Relaxed structures: Cmcm ScGe(010) on I-42d ZnSnP2(110)

6 cells of ScGe(010) on 2 of ZnSnP2(110), with [100] along [1-10]; the film is strained by +0.1% and −0.7% in the plane and +0.3% along its normal. The learned potential PET-MAD placed the film on the substrate, for up to three pairs of terminations. DFT then relaxed up to 6 Å on each side of the interface, with the rest of the substrate held and the rest of the film rigid, and the same atoms of each slab alone.

The interface (36 Ge, 48 P, 36 Sc, 24 Sn and 24 Zn atoms), relaxed in r2SCAN+rVV10:
168
Lattice="4.5909 6.5062 0 -9.2205 6.5062 0 0 0 50.4" pbc="T T F"
P 1.235 3.892 6.606
P -1.08 10.398 6.606
P -1.019 0.788 6.67
P -3.334 7.294 6.67
Sn -5.507 6.217 7.231
Sn 1.399 6.217 7.231
Zn -0.829 3.083 7.264
Zn -3.144 9.589 7.264
Zn 2.241 3.29 8.702
Zn -0.074 9.797 8.702
P -2.381 3.985 8.758
Sn -9.19 6.495 8.817
Sn -2.284 6.495 8.817
P -4.696 10.491 8.758
P -6.864 7.426 8.928
P 0.041 7.426 8.928
P -5.707 4.122 10.717
P 1.199 4.122 10.717
Sn -1.162 3.244 10.833
Zn -5.755 6.502 10.843
Zn 1.151 6.502 10.843
Sn -3.476 9.75 10.833
P -3.501 7.238 10.916
P 3.405 7.238 10.916
P -6.97 7.248 12.729
P -0.065 7.248 12.729
Zn 0 0 12.816
Sn -4.61 3.253 12.816
Sn 2.296 3.253 12.816
Zn -2.315 6.506 12.816
P -2.26 4.138 12.903
P -4.575 10.644 12.903
P -1.102 0.884 14.72
P -3.417 7.391 14.72
Zn -1.157 3.253 14.807
Sn -5.768 6.506 14.807
Sn 1.138 6.506 14.807
Zn -3.472 9.759 14.807
P 1.093 3.995 14.894
P -1.222 10.502 14.894
P -2.36 3.995 16.71
P -4.675 10.502 16.71
Sn 0 0 16.797
Zn -4.61 3.253 16.797
Zn 2.296 3.253 16.797
Sn -2.315 6.506 16.797
P -6.87 7.391 16.885
P 0.036 7.391 16.885
P -5.713 4.138 18.701
P 1.193 4.138 18.701
Sn -1.157 3.253 18.788
Zn -5.768 6.506 18.788
Zn 1.138 6.506 18.788
Sn -3.472 9.759 18.788
P -3.518 7.248 18.875
P 3.388 7.248 18.875
P -6.97 7.248 20.692
P -0.065 7.248 20.692
Zn 0 0 20.779
Sn -4.61 3.253 20.779
Sn 2.296 3.253 20.779
Zn -2.315 6.506 20.779
P -2.26 4.138 20.866
P -4.575 10.644 20.866
P -1.102 0.884 22.683
P -3.417 7.391 22.683
Zn -1.157 3.253 22.77
Sn -5.768 6.506 22.77
Sn 1.138 6.506 22.77
Zn -3.472 9.759 22.77
P 1.093 3.995 22.857
P -1.222 10.502 22.857
P -4.748 10.53 24.624
P -2.296 3.953 24.706
Zn 0.053 9.706 24.689
Sn -0.018 0.022 24.782
Zn 2.233 3.303 24.797
Sn -2.297 6.478 24.764
P -6.904 7.453 24.825
P 0.074 7.354 24.879
P -5.714 4.203 26.425
Sn -3.413 9.781 26.587
Zn -5.828 6.526 26.685
Sn -1.112 3.213 26.83
P 1.255 4.128 26.802
P -3.57 7.282 26.803
Zn 1.15 6.52 26.851
P 3.449 7.185 26.968
Zn -2.09 6.498 28.448
Zn -8.903 6.338 28.648
Sn -4.925 3.495 28.706
P -2.435 4.206 28.734
P -0.024 7.466 28.69
Sn -6.718 9.613 28.798
P -6.664 7.052 28.873
P -4.255 10.448 28.887
Sc -4.986 5.885 30.931
Sc -2.58 9.221 30.939
Sc 0.526 6.963 31.142
Sc -7.808 7.971 31.127
Sc -5.554 11.218 31.144
Sc -1.764 3.674 31.182
Ge -1.309 0.933 31.404
Ge 0.881 4.26 31.54
Ge -2.253 6.461 31.599
Ge -4.422 3.137 31.744
Ge -5.156 8.532 31.735
Ge -2.925 11.808 31.759
Ge -5.981 4.228 33.428
Ge -0.61 5.307 33.434
Ge -9.082 6.413 33.433
Ge -6.77 9.662 33.419
Ge -2.905 2.058 33.477
Ge -3.68 7.478 33.458
Sc -0.221 2.604 33.876
Sc -3.302 4.787 33.911
Sc 2.063 5.858 33.875
Sc -6.373 6.946 33.932
Sc -1.016 8.019 33.907
Sc -4.08 10.192 33.935
Sc -2.924 2.07 36.194
Sc -5.997 4.239 36.194
Sc -0.628 5.323 36.194
Sc -9.071 6.408 36.194
Sc -3.702 7.492 36.194
Sc -6.775 9.661 36.194
Ge -0.239 2.612 36.668
Ge -3.313 4.781 36.668
Ge 2.056 5.866 36.668
Ge -6.386 6.95 36.668
Ge -1.018 8.034 36.668
Ge -4.091 10.203 36.668
Ge -1.777 3.698 38.479
Ge -4.851 5.866 38.479
Ge 0.519 6.951 38.479
Ge -7.924 8.035 38.479
Ge -2.555 9.119 38.479
Ge -5.628 11.288 38.479
Sc -1.388 0.986 38.952
Sc -4.462 3.155 38.952
Sc 0.907 4.239 38.952
Sc -7.535 5.324 38.952
Sc -2.166 6.408 38.952
Sc -5.24 8.577 38.952
Sc -1.777 3.698 41.224
Sc -4.85 5.867 41.224
Sc 0.519 6.951 41.224
Sc -7.924 8.035 41.224
Sc -2.555 9.12 41.224
Sc -5.628 11.288 41.224
Ge -1.389 0.987 41.698
Ge -4.462 3.156 41.698
Ge 0.907 4.24 41.698
Ge -7.536 5.324 41.698
Ge -2.167 6.409 41.698
Ge -5.24 8.578 41.698
Ge -2.923 2.075 43.601
Ge -5.996 4.243 43.601
Ge -0.627 5.328 43.601
Ge -9.07 6.412 43.601
Ge -3.701 7.497 43.601
Ge -6.774 9.665 43.601
Sc -0.239 2.617 43.843
Sc -3.313 4.786 43.843
Sc 2.056 5.87 43.843
Sc -6.386 6.954 43.843
Sc -1.017 8.039 43.843
Sc -4.091 10.207 43.843

The strained slab of Cmcm ScGe(010) alone (36 Ge and 36 Sc atoms), relaxed in r2SCAN+rVV10:
72
Lattice="4.5909 6.5062 0 -9.2205 6.5062 0 0 0 25.6" pbc="T T F"
Sc -1.774 3.7 6.522
Sc -4.847 5.869 6.522
Sc 0.522 6.953 6.522
Sc -7.921 8.037 6.522
Sc -2.552 9.122 6.522
Sc -5.625 11.291 6.522
Ge -1.385 0.989 6.745
Ge -4.458 3.158 6.745
Ge 0.911 4.242 6.745
Ge -7.532 5.327 6.745
Ge -2.163 6.411 6.745
Ge -5.236 8.58 6.745
Ge -2.922 2.073 8.672
Ge -5.995 4.242 8.672
Ge -0.626 5.326 8.672
Ge -9.069 6.41 8.672
Ge -3.7 7.495 8.672
Ge -6.774 9.663 8.672
Sc -0.238 2.615 9.138
Sc -3.311 4.784 9.138
Sc 2.058 5.868 9.138
Sc -6.385 6.952 9.138
Sc -1.015 8.037 9.138
Sc -4.089 10.205 9.138
Sc -2.923 2.072 11.421
Sc -5.996 4.241 11.421
Sc -0.628 5.325 11.421
Sc -9.07 6.41 11.421
Sc -3.701 7.494 11.421
Sc -6.775 9.663 11.421
Ge -0.239 2.614 11.895
Ge -3.312 4.783 11.895
Ge 2.057 5.867 11.895
Ge -6.386 6.952 11.895
Ge -1.017 8.036 11.895
Ge -4.09 10.205 11.895
Ge -1.776 3.699 13.706
Ge -4.85 5.868 13.706
Ge 0.519 6.953 13.706
Ge -7.923 8.037 13.706
Ge -2.554 9.121 13.706
Ge -5.628 11.29 13.706
Sc -1.387 0.988 14.179
Sc -4.461 3.157 14.179
Sc 0.908 4.241 14.179
Sc -7.535 5.326 14.179
Sc -2.166 6.41 14.179
Sc -5.239 8.579 14.179
Sc -1.776 3.7 16.45
Sc -4.849 5.869 16.45
Sc 0.52 6.953 16.45
Sc -7.923 8.037 16.45
Sc -2.554 9.122 16.45
Sc -5.628 11.29 16.45
Ge -1.388 0.989 16.924
Ge -4.462 3.158 16.924
Ge 0.907 4.242 16.924
Ge -7.535 5.326 16.924
Ge -2.166 6.411 16.924
Ge -5.24 8.579 16.924
Ge -2.922 2.077 18.827
Ge -5.995 4.245 18.827
Ge -0.626 5.33 18.827
Ge -9.069 6.414 18.827
Ge -3.7 7.498 18.827
Ge -6.773 9.667 18.827
Sc -0.238 2.619 19.069
Sc -3.312 4.787 19.069
Sc 2.057 5.872 19.069
Sc -6.385 6.956 19.069
Sc -1.016 8.041 19.069
Sc -4.09 10.209 19.069
